Relaxed structures: Im-3m Nb(100) on I4/mcm Zr2Si(001)

4 cells of Nb(100) on 1 of Zr2Si(001), with [010] along [100]; the film is strained by +0.5% and +0.5% in the plane and −0.5% along its normal. The learned potential PET-MAD placed the film on the substrate, for up to three pairs of terminations. DFT then relaxed up to 6 Å on each side of the interface, with the rest of the substrate held and the rest of the film rigid, and the same atoms of each slab alone.

The interface (Nb28Si10Zr20), relaxed in r2SCAN+rVV10:
58
Lattice="6.6193 0 0 0 6.6193 0 0 0 35.84" pbc="T T F"
Zr 2.263 1.046 6.562
Zr 5.577 2.27 6.562
Zr 1.043 4.351 6.561
Zr 4.349 5.579 6.563
Si 0.001 0 7.784
Si 3.309 3.311 7.783
Zr 4.365 1.058 9.065
Zr 1.056 2.255 9.066
Zr 5.564 4.367 9.067
Zr 2.255 5.563 9.066
Si 0.001 0 10.408
Si 3.311 3.309 10.408
Zr 2.268 1.041 11.74
Zr 5.578 2.268 11.74
Zr 1.041 4.351 11.74
Zr 4.351 5.578 11.74
Si 0 0 13.061
Si 3.31 3.31 13.061
Zr 4.35 1.04 14.357
Zr 1.04 2.27 14.357
Zr 5.579 4.35 14.357
Zr 2.27 5.579 14.357
Si 0 0.001 15.676
Si 3.31 3.31 15.676
Zr 2.267 1.042 17.037
Zr 5.577 2.268 17.038
Zr 1.042 4.353 17.035
Zr 4.352 5.577 17.037
Si 0 0 18.414
Si 3.309 3.311 18.414
Nb 4.59 1.281 19.527
Nb 1.282 2.028 19.528
Nb 5.338 4.592 19.528
Nb 2.026 5.337 19.53
Nb 0 0.001 21.223
Nb 3.311 3.31 21.223
Nb 3.311 0.001 21.345
Nb 0 3.31 21.345
Nb 4.935 1.626 22.914
Nb 1.626 1.687 22.914
Nb 4.996 4.936 22.914
Nb 1.686 4.996 22.913
Nb 0.002 0.002 24.527
Nb 3.311 0.002 24.527
Nb 0.002 3.312 24.527
Nb 3.311 3.312 24.527
Nb 1.657 1.658 26.182
Nb 4.967 1.658 26.182
Nb 1.657 4.968 26.182
Nb 4.967 4.968 26.182
Nb 0 0 27.838
Nb 3.31 0 27.838
Nb 0 3.31 27.838
Nb 3.31 3.31 27.838
Nb 1.653 1.651 29.291
Nb 4.962 1.651 29.291
Nb 1.653 4.961 29.291
Nb 4.962 4.961 29.291

The strained slab of Im-3m Nb(100) alone (Nb28), relaxed in r2SCAN+rVV10:
28
Lattice="6.6193 0 0 0 6.6193 0 0 0 23.04" pbc="T T F"
Nb 1.659 1.656 6.79
Nb 4.968 1.656 6.79
Nb 1.659 4.966 6.79
Nb 4.968 4.966 6.79
Nb 0.004 0.004 8.212
Nb 3.314 0.004 8.212
Nb 0.004 3.313 8.212
Nb 3.314 3.313 8.212
Nb 1.66 1.66 9.865
Nb 4.97 1.66 9.865
Nb 1.66 4.97 9.865
Nb 4.97 4.97 9.865
Nb 0.007 0.006 11.517
Nb 3.317 0.006 11.517
Nb 0.007 3.316 11.517
Nb 3.317 3.316 11.517
Nb 1.662 1.662 13.172
Nb 4.972 1.662 13.172
Nb 1.662 4.972 13.172
Nb 4.972 4.972 13.172
Nb 0.005 0.004 14.828
Nb 3.315 0.004 14.828
Nb 0.005 3.314 14.828
Nb 3.315 3.314 14.828
Nb 1.658 1.655 16.281
Nb 4.968 1.655 16.281
Nb 1.658 4.965 16.281
Nb 4.968 4.965 16.281

The interface (Nb28Si10Zr20), relaxed in r2SCAN+rVV10:
58
Lattice="6.6193 0 0 0 6.6193 0 0 0 38.4" pbc="T T F"
Si 0 0.002 7.574
Si 3.307 3.312 7.573
Zr 4.406 1.096 8.672
Zr 1.095 2.215 8.671
Zr 5.521 4.407 8.672
Zr 2.215 5.524 8.676
Si 6.618 0.002 10.02
Si 3.31 3.31 10.021
Zr 2.269 1.04 11.303
Zr 5.581 2.27 11.302
Zr 1.04 4.349 11.3
Zr 4.348 5.581 11.302
Si 0 0 12.642
Si 3.31 3.31 12.642
Zr 4.351 1.041 13.963
Zr 1.041 2.268 13.963
Zr 5.578 4.351 13.963
Zr 2.268 5.578 13.963
Si 0 0 15.258
Si 3.309 3.31 15.258
Zr 2.272 1.038 16.581
Zr 5.581 2.272 16.581
Zr 1.037 4.347 16.58
Zr 4.347 5.582 16.581
Si -0.001 0.001 17.954
Si 3.309 3.31 17.955
Zr 4.63 1.321 19.305
Zr 1.32 1.989 19.305
Zr 5.298 4.631 19.304
Zr 1.989 5.299 19.303
Nb 6.618 0 21.129
Nb 3.309 3.311 21.128
Nb 3.307 0 21.279
Nb 6.615 3.307 21.278
Nb 4.934 1.625 22.76
Nb 1.625 1.689 22.76
Nb 4.998 4.935 22.759
Nb 1.689 4.999 22.759
Nb 0.008 0.005 24.443
Nb 3.318 0.007 24.42
Nb 0.007 3.315 24.419
Nb 3.316 3.316 24.442
Nb 1.667 1.663 26.053
Nb 4.976 1.663 26.053
Nb 1.667 4.973 26.053
Nb 4.976 4.973 26.053
Nb 0.012 0.009 27.708
Nb 3.322 0.009 27.708
Nb 0.012 3.319 27.708
Nb 3.322 3.319 27.708
Nb 1.665 1.661 29.364
Nb 4.975 1.661 29.364
Nb 1.665 4.971 29.364
Nb 4.975 4.971 29.364
Nb 0.008 0.003 30.817
Nb 3.318 0.003 30.817
Nb 0.008 3.312 30.817
Nb 3.318 3.312 30.817

The interface (Nb28Si10Zr20), relaxed in r2SCAN+rVV10:
58
Lattice="6.6193 0 0 0 6.6193 0 0 0 38.4" pbc="T T F"
Si 0 0.004 7.291
Zr 4.394 1.067 8.459
Zr 1.058 2.231 8.461
Zr 5.552 4.393 8.457
Zr 2.228 5.558 8.46
Si 6.618 0.002 9.743
Si 3.31 3.311 9.698
Zr 2.264 1.048 11.013
Zr 5.574 2.265 11.013
Zr 1.048 4.356 11.01
Zr 4.354 5.575 11.012
Si 3.311 3.31 12.334
Si 0 -0.001 12.378
Zr 4.351 1.041 13.674
Zr 1.041 2.268 13.674
Zr 5.578 4.351 13.674
Zr 2.268 5.578 13.674
Si 0 0 14.986
Si 3.309 3.31 15.004
Zr 2.26 1.032 16.299
Zr 5.587 2.261 16.299
Zr 1.032 4.359 16.299
Zr 4.358 5.587 16.299
Si 0 0 17.638
Si 3.309 3.31 17.567
Zr 4.327 1.062 18.969
Zr 1.061 2.291 18.968
Zr 5.557 4.329 18.969
Zr 2.29 5.557 18.97
Si 6.618 0 20.253
Nb 1.966 1.325 21.414
Nb 5.295 1.969 21.413
Nb 1.32 4.65 21.414
Nb 4.65 5.296 21.414
Nb 6.616 0.002 23.035
Nb 3.307 0.001 23.14
Nb 3.306 3.311 23.094
Nb 6.615 3.311 23.142
Nb 1.685 1.645 24.736
Nb 4.973 1.692 24.736
Nb 1.638 4.933 24.737
Nb 4.926 4.98 24.736
Nb 3.306 0.004 26.347
Nb 6.615 0.004 26.347
Nb 3.306 3.314 26.347
Nb 6.615 3.314 26.347
Nb 1.652 1.66 28.002
Nb 4.961 1.66 28.002
Nb 1.652 4.97 28.002
Nb 4.961 4.97 28.002
Nb 3.304 0.002 29.658
Nb 6.614 0.002 29.658
Nb 3.304 3.311 29.658
Nb 6.614 3.311 29.658
Nb 1.647 1.653 31.111
Nb 4.957 1.653 31.111
Nb 1.647 4.963 31.111
Nb 4.957 4.963 31.111
